Relaxed surfaces of Gd2O3 (P-3m1)

Miller indices refer to the conventional cell with roughly a = 3.7 Å, c = 5.9 Å. A slab's termination, or an adsorbate's site, needn't be the most stable one. Unless it was free, the lattice is the bulk crystal's, which may come from another functional.

A (0001) slab with H2O added as an adsorbate (16 Gd, 2 H and 25 O atoms), relaxed in r2SCAN with the first 12 atoms held:
43
Lattice="3.7263 6.4542 0 -3.7263 6.4542 0 0 0 25.4652" pbc="T T F"
O -0.005 2.153 6.426
O -1.869 5.381 6.426
O 1.858 5.381 6.426
O -0.005 8.607 6.427
Gd -0.006 4.304 7.063
Gd -1.869 7.531 7.063
Gd 1.858 7.531 7.064
Gd -0.006 10.759 7.064
O 1.858 3.229 8.541
O -0.005 6.455 8.542
O 3.723 6.456 8.541
O 1.86 9.684 8.541
Gd 0.016 2.156 10.009
Gd -1.845 5.385 9.991
Gd 1.874 5.384 10.004
Gd 0.015 8.606 9.989
O 0.004 4.3 10.639
O -1.876 7.53 10.616
O 1.861 7.517 10.638
O -0.019 10.758 10.61
O -1.856 5.366 12.305
O 0.017 8.604 12.306
O -0.012 2.16 12.373
O 1.859 5.383 12.411
Gd -0.002 10.737 12.944
Gd -0.04 4.298 12.989
Gd -1.874 7.515 12.982
Gd 1.832 7.538 12.984
O -0.123 6.51 14.369
O 1.764 9.737 14.408
O -3.6 6.395 14.484
O -1.748 9.595 14.481
Gd -1.851 5.305 15.836
Gd 0.066 8.643 15.831
Gd 1.951 5.336 15.87
Gd 0.032 2.131 16.142
O 0.021 4.324 16.374
O 1.836 7.482 16.374
O 0.019 10.727 16.602
O -1.65 7.396 16.787
H -2.07 7.584 17.681
O 0.362 1.863 18.269
H -0.205 1.801 19.036

A (0001) slab with H2O added as an adsorbate (16 Gd, 2 H and 25 O atoms), relaxed in r2SCAN with the first 12 atoms held:
43
Lattice="3.7263 6.4542 0 -3.7263 6.4542 0 0 0 25.4652" pbc="T T F"
O -0.005 2.153 6.426
O -1.869 5.381 6.426
O 1.858 5.381 6.426
O -0.005 8.607 6.427
Gd -0.006 4.304 7.063
Gd -1.869 7.531 7.063
Gd 1.858 7.531 7.064
Gd -0.006 10.759 7.064
O 1.858 3.229 8.541
O -0.005 6.455 8.542
O 3.723 6.456 8.541
O 1.86 9.684 8.541
Gd -0.004 2.152 10.001
Gd -1.866 5.38 10.002
Gd 1.858 5.38 10.001
Gd -0.005 8.605 9.991
O -0.006 4.305 10.634
O -1.87 7.528 10.626
O 1.861 7.529 10.623
O -0.003 10.762 10.621
O -0.003 2.158 12.348
O -0.006 8.609 12.314
O -1.866 5.377 12.365
O 1.857 5.375 12.353
Gd -0.002 4.301 12.978
Gd -1.861 7.541 12.974
Gd 1.852 7.539 12.973
Gd -0.006 10.746 12.961
O 0.008 6.508 14.4
O 1.814 9.648 14.436
O -1.831 9.661 14.431
O 3.708 6.452 14.452
Gd -1.886 5.38 15.871
Gd 1.874 5.381 15.868
Gd -0.004 8.607 15.897
Gd 0.007 2.161 15.988
O -0.005 4.339 16.448
O -1.844 7.503 16.564
O 1.821 7.495 16.611
O -0.005 10.766 16.568
H 2.753 7.795 18.248
O -0.185 1.877 18.471
H 0.535 1.256 18.636

A (0001) slab with NH3 added as an adsorbate (16 Gd, 3 H, 1 N and 24 O atoms), relaxed in r2SCAN with the first 12 atoms held:
44
Lattice="3.7263 6.4542 0 -3.7263 6.4542 0 0 0 25.4652" pbc="T T F"
O -0.005 2.153 6.426
O -1.869 5.381 6.426
O 1.858 5.381 6.426
O -0.005 8.607 6.427
Gd -0.006 4.304 7.063
Gd -1.869 7.531 7.063
Gd 1.858 7.531 7.064
Gd -0.006 10.759 7.064
O 1.858 3.229 8.541
O -0.005 6.455 8.542
O 3.723 6.456 8.541
O 1.86 9.684 8.541
Gd 0.015 2.159 10.002
Gd -1.846 5.387 9.998
Gd 1.877 5.385 9.997
Gd 0.015 8.611 9.998
O -0.008 4.299 10.63
O -1.873 7.531 10.629
O 1.857 7.53 10.629
O -0.006 10.757 10.617
O -1.857 5.385 12.342
O 1.864 5.382 12.339
O 0.002 8.607 12.338
O 0.004 2.155 12.362
Gd -0.018 4.301 12.978
Gd -1.88 7.526 12.979
Gd 1.841 7.523 12.975
Gd -0.017 10.753 12.96
O 0.002 6.457 14.395
O 1.817 9.705 14.442
O -0.007 12.861 14.442
O -1.834 9.702 14.452
Gd -1.856 5.378 15.877
Gd 1.901 5.385 15.871
Gd 0.027 8.63 15.874
Gd 0.033 2.166 16.035
O -0.011 4.345 16.548
O -1.831 7.501 16.541
O 1.821 7.509 16.553
O -0.015 10.751 16.618
N -0.005 2.144 18.582
H 0.727 1.545 18.941
H -0.906 1.789 18.876
H 0.121 3.081 18.944

A (0001) slab with NH3 added as an adsorbate (16 Gd, 3 H, 1 N and 24 O atoms), relaxed in r2SCAN with the first 12 atoms held:
44
Lattice="3.7263 6.4542 0 -3.7263 6.4542 0 0 0 25.4652" pbc="T T F"
O -0.005 2.153 6.426
O -1.869 5.381 6.426
O 1.858 5.381 6.426
O -0.005 8.607 6.427
Gd -0.006 4.304 7.063
Gd -1.869 7.531 7.063
Gd 1.858 7.531 7.064
Gd -0.006 10.759 7.064
O 1.858 3.229 8.541
O -0.005 6.455 8.542
O 3.723 6.456 8.541
O 1.86 9.684 8.541
Gd -0.005 2.152 10.003
Gd -1.867 5.38 9.997
Gd 1.856 5.38 9.998
Gd -0.005 8.604 9.998
O -0.006 4.302 10.63
O -1.871 7.531 10.629
O 1.86 7.531 10.628
O -0.005 10.758 10.617
O -1.867 5.38 12.34
O 1.855 5.381 12.34
O -0.006 8.604 12.337
O -0.006 2.153 12.358
Gd -0.006 4.306 12.976
Gd -1.867 7.53 12.977
Gd 1.856 7.53 12.976
Gd -0.006 10.758 12.959
O -0.004 6.458 14.393
O -1.831 9.7 14.444
O 1.818 9.701 14.443
O -0.006 12.867 14.444
Gd -1.883 5.371 15.872
Gd 1.871 5.372 15.872
Gd -0.005 8.621 15.874
Gd -0.003 2.152 16.036
O -0.005 4.348 16.543
O -1.83 7.507 16.547
O 1.821 7.508 16.547
O -0.005 10.757 16.613
N -0.015 2.16 18.587
H -0.849 1.69 18.916
H 0.802 1.678 18.941
H -0.013 3.114 18.925

A (0001) slab (16 Gd and 24 O atoms), relaxed in r2SCAN with the first 12 atoms held:
40
Lattice="3.7263 6.4542 0 -3.7263 6.4542 0 0 0 25.4652" pbc="T T F"
O -0.005 2.153 6.426
O -1.869 5.381 6.426
O 1.858 5.381 6.426
O -0.005 8.607 6.427
Gd -0.006 4.304 7.063
Gd -1.869 7.531 7.063
Gd 1.858 7.531 7.064
Gd -0.006 10.759 7.064
O 1.858 3.229 8.541
O -0.005 6.455 8.542
O 3.723 6.456 8.541
O 1.86 9.684 8.541
Gd -0.005 2.152 9.999
Gd -1.868 5.379 9.998
Gd 1.858 5.379 9.998
Gd -0.005 8.606 9.998
O -0.005 4.303 10.627
O -1.869 7.531 10.626
O 1.859 7.531 10.626
O -0.005 10.758 10.624
O -0.005 2.153 12.347
O -1.868 5.38 12.343
O 1.858 5.38 12.343
O -0.005 8.606 12.342
Gd -0.005 4.305 12.972
Gd -1.867 7.531 12.972
Gd 1.857 7.531 12.972
Gd -0.005 10.758 12.971
O 1.862 3.227 14.43
O 3.72 6.448 14.43
O -0.006 6.454 14.427
O 1.851 9.682 14.43
Gd -0.008 2.147 15.906
Gd -1.873 5.374 15.907
Gd 1.856 5.374 15.907
Gd -0.008 8.603 15.907
O -0.008 4.298 16.542
O -1.873 7.526 16.543
O 1.856 7.526 16.544
O -0.008 10.753 16.549
